Relaxed crystal structures

Na2TiO2S (C2/c), relaxed in HSE06:
{"group": "C2/c", "cell": {"a": 5.756, "b": 13.367, "c": 5.376, "beta": 92.48}, "sites": [["Na", "4e", 0, 0.0679, 0.25], ["Na", "4e", 0, 0.7521, 0.25], ["Ti", "4e", 0, 0.4572, 0.25], ["O", "8f", 0.2115, 0.4916, 0.9948], ["S", "4e", 0, 0.2845, 0.25]]}

NaN3 (R-3m), relaxed in HSE06:
{"group": "R-3m", "cell": {"a": 3.68, "c": 15.222}, "sites": [["Na", "3a", 0, 0, 0], ["N", "3b", 0, 0, 0.5], ["N", "6c", 0, 0, 0.4234]]}

NaOCN (R3m), relaxed in HSE06:
{"group": "R3m", "cell": {"a": 3.649, "c": 15.067}, "sites": [["Na", "3a", 0, 0, 0], ["O", "3a", 0, 0, 0.4245], ["C", "3a", 0, 0, 0.505], ["N", "3a", 0, 0, 0.5832]]}

NaSCN (R3m), relaxed in HSE06:
{"group": "R3m", "cell": {"a": 4.146, "c": 16.533}, "sites": [["Na", "3a", 0, 0, 0], ["S", "3a", 0, 0, 0.4302], ["C", "3a", 0, 0, 0.5284], ["N", "3a", 0, 0, 0.5995]]}

NaN3 (C2/m), relaxed in HSE06:
{"group": "C2/m", "cell": {"a": 6.336, "b": 3.696, "c": 5.407, "beta": 110.55}, "sites": [["Na", "2a", 0, 0, 0], ["N", "2d", 0, 0.5, 0.5], ["N", "4i", 0.087, 0.5, 0.7291]]}

NaN3 (Pmmn), relaxed in HSE06:
{"group": "Pmmn", "origin": 2, "cell": {"a": 3.71, "b": 5.425, "c": 5.599}, "sites": [["Na", "2a", 0.25, 0.25, 0.1274], ["N", "2b", 0.25, 0.75, 0.1655], ["N", "2b", 0.25, 0.75, 0.3754], ["N", "2b", 0.25, 0.75, 0.5818]]}

NaAuI2 (Pmmn), relaxed in HSE06:
{"group": "Pmmn", "origin": 2, "cell": {"a": 5.33, "b": 6.49, "c": 9.129}, "sites": [["Na", "2a", 0.25, 0.25, 0.1589], ["I", "2b", 0.25, 0.75, 0.0901], ["Au", "2b", 0.25, 0.75, 0.372], ["I", "2b", 0.25, 0.75, 0.6528]]}

NaAuBr2 (Pmmn), relaxed in HSE06:
{"group": "Pmmn", "origin": 2, "cell": {"a": 4.871, "b": 6.181, "c": 8.438}, "sites": [["Na", "2a", 0.25, 0.25, 0.1406], ["Br", "2b", 0.25, 0.75, 0.0942], ["Au", "2b", 0.25, 0.75, 0.3812], ["Br", "2b", 0.25, 0.75, 0.6662]]}

NaN3 (Immm), relaxed in HSE06:
{"group": "Immm", "cell": {"a": 3.62, "b": 6.523, "c": 5.56}, "sites": [["Na", "2a", 0, 0, 0], ["N", "2d", 0.5, 0, 0.5], ["N", "4j", 0.5, 0, 0.2904]]}
